Relaxed structures: amorphous Zr50Si37Y13 oxide

A learned potential made each cell by melting and quenching, and DFT then relaxed it at 0 K.

A cell of the glass, with its volume free (O66Si13Y4Zr17), relaxed in r2SCAN+rVV10:
100
Lattice="10.7843 0 0 0 10.7843 0 0 0 10.7843" pbc="T T T"
Y 0.45 3.258 0.304
O 4.738 5.415 0.269
Zr 6.751 5.629 0.393
Si 6.582 8.972 0.575
O 9.82 10.668 0.577
Si 4.094 10.702 0.651
Si 5.635 2.286 0.782
O 5.085 9.477 0.842
O 2.053 7.293 0.875
O 1.231 1.402 1.01
Si 0.418 0.093 1.387
Y 10.755 6.353 1.372
O 6.539 1.215 1.537
O 2.277 4.351 1.523
O 8.507 6.04 1.516
O 1.39 9.527 1.451
Zr 8.274 0.307 1.824
O 9.151 2.24 1.84
O 4.757 3.173 1.781
O 7.399 9.077 2.004
O 3.611 0.335 2.109
O 10.596 4.35 2.333
O 9.941 8.094 2.446
Si 3.418 3.785 2.483
O 6.271 6.29 2.659
Si 9.731 3.149 3.013
O 10.638 10.739 2.965
Zr 8.1 7.397 3.076
O 3.917 5.083 3.327
Zr 0.855 8.749 3.392
O 3.045 2.518 3.475
O 1.111 6.653 3.54
Si 3.678 0.981 3.561
Si 5.406 5.589 3.832
O 7.994 0.351 3.854
O 8.792 4.033 4.017
O 10.714 2.358 4.066
O 5.127 0.905 4.217
O 2.495 0.36 4.516
O 2.559 8.468 4.535
O 1.681 4.38 4.593
O 6.24 4.463 4.578
Zr 10.625 5.134 4.733
O 9.435 6.738 4.656
Zr 9.832 0.489 4.888
O 4.77 6.656 4.88
O 7.482 8.117 4.926
Zr 2.632 6.352 4.984
O 10.582 9.272 5.091
Zr 1.842 2.55 5.487
Zr 6.632 0.449 5.563
Zr 7.72 3.882 5.816
O 8.519 1.84 5.911
O 3.65 3.793 5.947
O 5.164 9.732 6.046
Zr 3.158 9.797 6.031
O 1.037 6.169 6.239
Zr 9.22 8.163 6.157
O 0.347 1.174 6.258
O 6.046 2.416 6.276
O 8.304 10.091 6.277
O 9.947 4.152 6.403
Y 5.876 7.636 6.452
O 3.452 1.386 6.691
Si 4.485 2.708 6.741
O 7.457 5.795 6.732
O 3.328 7.732 6.791
O 1.345 3.213 7.369
O 1.992 9.967 7.623
Zr 9.996 2.301 7.661
O 6.48 0.37 7.82
O 7.945 3.462 7.831
O 9.742 6.537 7.794
O 7.733 7.999 7.918
O 10.049 9.533 7.892
Zr 0.578 5.112 8.134
Si 8.142 6.355 8.125
O 5.14 6.69 8.243
Si 3.591 7.034 8.254
O 4.722 2.841 8.351
O 2.622 5.71 8.424
Zr 8.103 10.13 8.498
Si 0.656 10.047 8.561
Zr 6.751 2.267 8.668
O 0.592 0.863 8.938
O 8.654 1.226 8.889
Y 2.695 1.74 8.948
O 10.299 3.603 9.128
O 7.802 5.608 9.478
O 3.185 7.807 9.63
O 0.819 8.958 9.776
O 2.333 3.517 9.953
O 0.626 5.549 10.239
O 7.366 10.036 10.423
O 2.95 10.167 10.443
O 6.535 3.195 10.572
Zr 2.859 5.501 10.579
O 4.612 1.293 10.656
Si 2.133 8.663 10.705
O 6.557 7.521 10.771

A cell of the glass, with its volume free (O64Si12Y4Zr17), relaxed in r2SCAN+rVV10:
97
Lattice="10.9126 0 0 0 10.9126 0 0 0 10.9126" pbc="T T T"
Zr 4.442 4.09 0.017
O 6.829 9.074 0.019
Zr 1.967 9.239 0.19
Zr 0.981 2.188 0.411
Y 8.949 4.229 0.436
Zr 5.324 7.526 0.384
O 0.362 4.104 0.566
O 3.741 8.507 0.75
O 6.582 4.15 0.919
O 9.316 10.459 0.923
Zr 7.09 0.041 0.981
O 2.788 0.162 1.235
Si 4.212 0.935 1.259
O 1.818 6.737 1.338
O 4.374 5.842 1.606
O 4.054 2.536 1.681
O 0.747 9.426 1.897
O 6.573 7.34 2.081
Si 10.037 9.561 2.074
O 0.488 1.427 2.224
O 8.761 5.62 2.166
O 9.222 8.181 2.151
O 5.322 0.267 2.266
Si 2.898 6.033 2.335
O 7.852 1.387 2.391
Y 6.424 5.195 2.776
Si 7.73 8.213 2.817
O 7.286 9.764 2.821
O 9.679 3.432 2.854
O 2.407 4.534 2.865
Si 9.482 4.933 3.429
O 10.041 10.434 3.443
Zr 9.623 1.563 3.526
Zr 1.383 10.851 3.451
Zr 3.685 2.938 3.755
O 2.857 6.785 3.771
O 3.007 0.86 3.912
Zr 6.576 0.675 3.954
O 4.915 4.37 4.01
O 10.781 5.427 4.23
O 7.873 7.632 4.336
O 8.131 4.902 4.452
O 5.179 1.816 4.689
Zr 1.816 5.402 4.831
O 0.301 1.369 4.896
O 8.315 1.141 5.034
O 10.413 8.171 4.976
O 2.026 3.264 5.084
O 1.592 9.679 5.147
Si 8.939 7.851 5.543
O 6.27 10.443 5.544
Y 4.053 0.032 5.855
Si 1.22 2.151 6.013
Si 0.728 8.589 5.985
Si 8.236 5.056 6.083
O 1.597 7.183 6.148
O 9.192 3.87 6.515
O 9.016 6.478 6.453
O 2.279 1.098 6.621
O 8.506 8.994 6.554
O 2.632 5.11 6.727
Zr 7.895 10.865 6.738
O 6.791 5.135 6.789
O 4.033 9.117 6.912
O 0.448 2.68 7.334
Si 2.088 6.369 7.543
O 0.171 8.754 7.492
O 7.465 1.884 7.602
O 9.618 0.588 7.895
O 4.553 0.911 7.913
Zr 9.422 2.672 8.072
Si 3.926 8.631 8.401
O 6.818 10.21 8.4
O 0.769 6.092 8.457
O 3.133 7.196 8.455
Y 2.531 0.878 8.747
Zr 6.682 5.183 8.769
Zr 9.96 7.491 8.848
O 7.566 7.211 8.906
Zr 6.08 1.47 8.979
O 8.264 4.089 9.201
O 5.334 8.349 9.216
O 5.478 3.444 9.268
Si 7.107 8.813 9.266
O 3.006 9.676 9.304
O 8.866 9.165 9.408
Zr 9.755 0.068 9.848
O 10.154 2.208 10.104
O 5.357 5.875 10.131
O 9.824 6.029 10.239
O 0.568 8.079 10.223
O 0.86 0.158 10.27
O 7.811 0.949 10.251
O 2.693 2.362 10.318
O 2.81 4.998 10.35
Zr 1.022 5.841 10.626
O 5.202 0.859 10.844

A cell of the glass, with its volume free (O66Si13Y4Zr17), relaxed in r2SCAN+rVV10:
100
Lattice="10.9324 0 0 0 10.9324 0 0 0 10.9324" pbc="T T T"
O 2.481 2.178 0.036
O 8.014 6.022 0.109
O 1.977 7.583 0.121
Zr 9.68 10.409 0.066
O 3.912 10.065 0.291
Si 2.565 6.12 0.578
O 4.134 6.043 0.712
O 10.841 1.915 0.893
O 8.513 8.978 0.945
Si 1.522 1.926 1.304
Zr 2.115 9.558 1.268
Zr 6.259 2.721 1.434
O 8.448 2.988 1.534
O 6.383 7.927 1.51
O 10.57 4.843 1.607
Zr 8.589 5.134 1.811
O 1.811 0.497 1.897
O 9.174 0.507 2.074
Si 9.71 2.108 2.08
O 2.015 5.858 2.133
O 6.626 0.909 2.248
O 1.727 3.229 2.225
O 6.636 4.693 2.212
Si 7.736 8.418 2.241
O 0.358 8.896 2.26
Si 0.971 4.629 2.453
Y 5.239 6.304 2.5
O 4.645 2.978 2.609
O 8.573 7.111 2.766
Si 7.824 0.262 3.072
O 2.826 9.346 3.13
O 7.718 9.592 3.361
O 10.216 2.677 3.475
O 4.148 0.793 3.942
O 8.825 5.081 3.974
Si 4.352 2.39 4.077
O 0.825 4.849 4.062
Zr 0.392 8.606 4.167
Si 3.703 10.18 4.226
O 5.047 9.295 4.348
O 8.111 1.09 4.386
O 4.321 5.605 4.364
O 6.744 7.071 4.409
Si 8.368 6.609 4.515
O 2.992 3.079 4.722
Zr 2.472 5.685 4.969
O 1.799 7.477 5.026
O 9.596 7.644 4.986
O 5.623 2.793 5.112
O 0.023 10.29 5.112
Zr 10.122 3.905 5.202
O 2.837 10.262 5.588
Y 5.973 5.209 5.925
Zr 6.085 8.744 5.929
Zr 7.19 1.737 6.009
O 8.04 6.014 6.111
O 0.72 2.836 6.236
Si 2.353 2.993 6.25
O 6.641 10.777 6.332
O 8.864 2.888 6.368
O 10.574 5.518 6.454
O 2.536 4.593 6.696
O 5.074 6.966 6.738
Si 10.792 10.379 6.713
O 3.269 1.955 7.047
O 7.852 8.743 7.045
O 9.392 0.218 7.084
Zr 9.309 7.246 7.253
O 10.828 8.856 7.349
O 4.723 9.395 7.303
O 0.97 0.307 7.542
Zr 3.092 10.861 7.459
O 6.358 4.101 7.827
O 7.036 1.544 8.12
Y 10.267 2.064 8.18
Y 0.758 5.142 8.248
Zr 4.072 7.747 8.323
Zr 7.762 10.509 8.252
O 2.234 6.81 8.417
O 7.834 6.695 8.646
O 2.633 9.302 8.692
O 1.228 3.074 8.916
O 9.55 4.043 8.894
O 10.508 6.842 8.919
O 4.419 0.614 8.957
Zr 5.467 2.564 9.047
Zr 7.791 4.781 9.227
Zr 0.964 8.277 9.197
O 3.84 3.683 9.291
O 8.841 9.158 9.479
O 9.128 0.789 9.675
O 5.444 7.51 9.673
Si 2.417 3.42 9.947
O 6.388 10.052 9.93
Zr 7.266 7.905 10.304
O 6.602 3.589 10.439
Si 5.002 10.87 10.362
O 1.922 4.89 10.587
O 0.6 9.838 10.584
O 5.462 1.434 10.915

A cell of the glass, with its volume free (O67Si12Y6Zr17), relaxed in r2SCAN+rVV10:
102
Lattice="10.9073 0 0 0 10.9073 0 0 0 10.9073" pbc="T T T"
O 10.233 4.474 0.011
O 6.851 2.404 0.1
Zr 4.064 8.682 0.073
O 8.407 7.751 0.212
O 4.035 1.297 0.278
O 2.587 7.14 0.33
Y 9.133 1.6 0.37
O 5.83 9.641 0.537
O 0.195 8.375 0.595
Si 6.419 3.833 0.724
O 4.754 4.243 0.763
O 2.269 4.442 1.08
Zr 7.83 9.552 1.106
O 1.957 1.011 1.543
O 0.223 6.3 1.707
Si 3.544 1.25 1.824
O 10.447 2.322 1.934
Si 3.611 4.225 1.99
O 8.894 0.076 2.057
Zr 0.148 4.287 2.077
Zr 1.666 8.007 2.068
O 3.622 8.71 2.093
O 6.861 3.691 2.293
O 3.635 2.724 2.621
O 6.919 8.693 2.728
O 4.402 0.446 2.903
O 9.322 4.552 3.041
O 7.206 6.125 3.007
O 0.962 9.7 2.957
Zr 10.775 0.696 3.141
O 3.78 5.281 3.168
Si 7.747 4.623 3.28
Si 7.384 7.532 3.755
O 1.147 4.432 3.86
Y 4.977 9.484 3.986
O 1.899 7.452 4.094
O 1.221 1.665 4.204
O 8.952 7.722 4.198
O 9.559 1.799 4.647
Y 3.282 1.572 4.691
O 7.444 4.206 4.806
Zr 2.542 5.655 4.789
O 10.238 10.241 4.752
O 3.048 10.226 4.864
O 6.42 7.694 5.037
Zr 1.23 9.365 5.028
O 6.834 10.463 4.976
Zr 8.598 0.27 5.524
Y 0.3 3.243 5.56
Si 9.336 7.767 5.769
O 2.607 3.209 6.063
O 5.174 3.545 6.139
Si 6.758 3.636 6.124
O 4 6.097 6.099
O 10.889 7.935 6.093
O 7.221 2.016 6.244
O 1.415 0.169 6.441
O 4.585 0.935 6.422
O 8.821 6.368 6.403
O 4.718 9.196 6.414
O 1.255 5.559 6.452
O 8.576 8.991 6.547
O 2.165 8.651 6.949
Zr 6.482 8.666 6.91
Si 6.067 1.175 7.078
O 9.73 0.4 7.389
O 7.39 4.425 7.401
Zr 3.309 10.26 7.39
Si 0.414 0.696 7.59
O 10.003 4.287 7.572
Si 8.743 5.289 7.608
Si 4.427 6.16 7.629
O 0.566 2.294 7.652
Zr 3.771 3.004 7.707
Zr 1.184 7.092 7.689
O 6.839 10.778 7.663
O 5.879 6.842 7.841
O 5.645 2.077 8.367
O 4.517 4.793 8.549
O 3.152 6.805 8.491
O 3.09 1.239 8.569
Y 8.911 9.808 8.799
O 7.198 8.574 8.885
O 0.985 10.696 8.855
O 8.77 6.12 9.004
O 10.822 8.35 9.092
Zr 0.367 3.815 9.191
O 4.25 9.798 9.17
O 2.399 3.702 9.301
O 0.891 5.891 9.455
Zr 6.901 6.81 9.865
Y 5.777 0.561 10.013
O 0.291 2.082 10.249
Zr 3.187 5.51 10.235
Zr 2.014 1.027 10.323
Si 0.505 9.446 10.263
O 7.821 10.904 10.399
O 4.975 6.894 10.484
O 10.196 10.483 10.598
Zr 10.246 6.621 10.776
O 2.06 9.798 10.764
O 7.107 5.068 10.885

A cell of the glass, with its volume free (O66Si13Y4Zr17), relaxed in r2SCAN+rVV10:
100
Lattice="10.8961 0 0 0 10.8961 0 0 0 10.8961" pbc="T T T"
O 4.934 6.286 0.09
O 3.909 8.942 0.139
Si 8.348 6.956 0.193
Zr 6.689 1.864 0.589
O 5.703 3.823 0.661
O 4.55 0.767 0.795
O 1.609 9.887 0.841
O 0.352 1.263 0.894
O 7.798 5.654 0.945
O 7.101 10.76 0.858
O 2.16 7.161 1.002
O 9.239 7.967 1.109
Si 2.65 8.662 1.164
Y 3.228 5.4 1.433
Zr 10.542 3.233 1.632
Zr 5.383 9.884 1.561
O 1.266 4.42 1.833
Si 0.771 10.887 1.823
O 8.413 2.732 1.928
O 5.967 8.104 2.271
O 10.419 10.007 2.333
Zr 7.049 4.442 2.402
Si 9.84 8.495 2.521
O 3.378 9.058 2.558
O 5.952 2.289 2.679
O 5.196 5.469 2.661
O 1.691 0.45 3.145
O 9.792 4.577 3.086
O 0.045 7.445 3.056
O 10.744 1.967 3.319
Si 5.883 6.862 3.281
Zr 0.625 5.6 3.52
O 5.24 10.794 3.471
O 2.739 5.905 3.604
O 7.348 6.259 3.599
O 8.726 8.699 3.673
Si 6.074 1.238 3.94
Zr 8.852 2.38 4.081
O 7.612 0.848 4.298
Si 1.274 1.71 4.274
O 7.403 3.763 4.263
O 1.649 3.327 4.408
O 4.913 7.207 4.544
Y 3.336 10.015 4.488
Si 3.438 6.62 4.892
O 2.772 1.266 5.151
Y 3.717 3.291 5.329
Y 8.541 5.408 5.334
Si 8.631 8.854 5.268
O 5.474 1.846 5.356
O 0.185 5.557 5.43
O 2.612 7.913 5.385
O 9.547 3.349 5.634
O 7.07 9.105 5.554
O 0.352 1.287 5.658
O 9.621 10.071 5.773
O 3.417 5.466 6.044
O 9.144 7.536 6.06
O 1.541 10.066 6.156
O 4.554 9.61 6.327
O 6.69 5.659 6.449
Si 0.038 10.716 6.373
Zr 0.25 3.956 6.705
Si 6.078 9.36 6.805
O 2.235 3.134 7.091
O 4.909 3.759 7.323
Zr 2.237 1 7.387
Zr 2.553 8.477 7.409
Zr 6.073 1.724 7.502
Si 6.311 4.598 7.521
O 9.426 5.224 7.491
O 6.813 10.697 7.561
O 4.166 1.207 7.744
O 7.371 3.336 7.669
O 0.178 0.239 7.929
O 6.148 8.183 7.905
Zr 9.908 7.198 8.003
O 0.779 8.004 7.958
Zr 3.013 4.975 8.105
O 10.264 2.803 8.215
O 1.126 5.243 8.161
O 3.608 7.008 8.46
O 2.911 10.05 8.534
O 8.946 8.8 8.614
O 6.231 5.206 9.078
Zr 8.994 4.117 9.256
O 2.038 1.419 9.418
O 5.839 1.554 9.541
Zr 5.197 7.855 9.646
Zr 7.715 9.963 9.576
Zr 10.805 1.441 9.668
Zr 4.035 0.43 9.798
O 5.597 9.882 9.788
O 9.067 0.477 9.889
O 3.759 4.356 9.923
O 9.232 6.278 9.853
O 7.802 3.026 10.288
Si 5.278 4.82 10.365
O 7.18 7.947 10.477
O 10.43 3.401 10.557

A cell of the glass, with its volume free (O66Si13Y4Zr17), relaxed in r2SCAN+rVV10:
100
Lattice="11.2042 0 0 0 11.2042 0 0 0 11.2042" pbc="T T T"
O 3.406 9.065 0.192
Zr 3.123 0.069 0.344
O 6.779 3.164 0.481
O 9.62 7.75 0.474
O 3.973 2.25 0.586
O 6.858 7.294 0.633
O 2.28 4.334 0.828
O 1.354 7.495 0.899
O 1.563 1.69 1.093
O 9.686 0.495 1.215
Zr 8.579 3.861 1.173
Si 2.658 2.841 1.328
Zr 9.276 9.527 1.307
O 7.326 10.254 1.374
O 10.465 4.558 1.78
O 1.827 10.459 1.808
Zr 0.8 5.622 1.872
Si 7.201 6.968 2.185
O 7.799 5.473 2.254
Y 5.658 2.93 2.378
Y 0.164 0.588 2.507
O 5.595 0.864 2.62
O 5.305 9.499 2.609
Si 6.433 10.726 2.657
O 8.075 2.97 2.848
O 3.308 7.758 2.768
O 8.289 8.09 2.76
Zr 1.535 8.74 2.781
O 10.666 9.588 2.758
O 3.102 2.877 2.947
O 5.886 7.064 3.146
O 0.246 7.124 3.251
Si 4.731 8.167 3.397
O 1.646 4.924 3.526
O 0.706 2.46 3.966
Si 2.022 3.485 4.047
O 5.9 4.313 3.961
O 7.438 10.86 3.967
Zr 9.73 7.659 4.171
Zr 7.744 4.334 4.385
O 10.224 0.686 4.528
O 2.049 9.657 4.543
O 8.843 6.083 4.696
O 4.468 8.542 4.947
Si 10.792 2.104 5.15
Si 7.121 0.627 5.248
O 7.279 2.222 5.299
O 9.711 3.235 5.445
O 5.584 0.223 5.609
O 2.431 3.396 5.575
Si 3.083 9.072 5.644
O 10 8.96 5.661
Zr 10.249 10.725 6.348
O 8.153 0.241 6.514
O 0.232 1.481 6.513
O 2.349 7.916 6.49
O 7.441 4.556 6.566
O 3.485 1.336 6.822
O 4.658 3.742 6.808
O 3.643 10.08 6.822
Si 4.637 0.157 6.904
Si 3.28 2.99 6.877
Zr 8.33 2.926 7.129
O 4.99 6.631 7.306
O 6.814 8.794 7.308
O 0.695 10.282 7.546
Zr 5.863 4.689 8.051
O 2.477 5.546 8.065
Si 6.016 7.656 8.106
O 5.575 0.26 8.214
Zr 1.516 0.92 8.188
O 2.357 2.942 8.24
Zr 3.173 7.328 8.17
O 9.528 10.506 8.345
O 9.755 3.518 8.382
Zr 7.456 10.41 8.403
O 6.901 3.005 8.543
O 9.868 7.62 8.826
O 6.9 6.484 8.864
O 4.915 8.338 9.122
Zr 11.024 9.129 9.094
O 0.078 1.316 9.355
O 4.584 4.028 9.546
O 1.709 8.344 9.524
O 2.57 0.192 9.704
Zr 2.562 4.543 9.739
O 7.771 0.744 9.794
Si 10.172 4.032 9.853
O 7.561 9.079 9.929
O 0.496 4.516 10.012
Y 5.79 1.949 10.174
Zr 8.498 7.108 10.196
Zr 9.686 0.793 10.401
O 9.073 5.136 10.441
O 3.158 6.51 10.39
O 10.49 10.051 10.77
O 9.748 2.818 10.925
Si 2.428 7.856 10.944
O 5.054 11.18 11.092
Y 5.672 9.101 11.181
